Relaxed structures: Im-3m Na(110) on P42/mnm MgF2(110)

3 cells of Na(110) on 2 of MgF2(110), with [1-10] along [001]; the film is strained by +3.4% and +2.3% in the plane and −2.3% along its normal. The learned potential PET-MAD placed the film on the substrate, for up to three pairs of terminations. DFT then relaxed up to 6 Å on each side of the interface, with the rest of the substrate held and the rest of the film rigid, and the same atoms of each slab alone.

The strained slab of Im-3m Na(110) alone (Na12), relaxed in r2SCAN+rVV10:
12
Lattice="-6.0533 0 0 -3.0267 -6.4861 0 0 0 22.4" pbc="T T F"
Na -7.66 -6.455 6.892
Na -4.628 -4.294 6.892
Na -1.604 -2.13 6.89
Na -4.657 -6.458 9.736
Na -7.689 -4.29 9.733
Na -4.663 -2.135 9.732
Na -7.687 -6.458 12.624
Na -4.66 -4.296 12.624
Na -1.634 -2.134 12.624
Na -4.66 -6.454 15.51
Na -7.687 -4.292 15.51
Na -4.66 -2.13 15.51
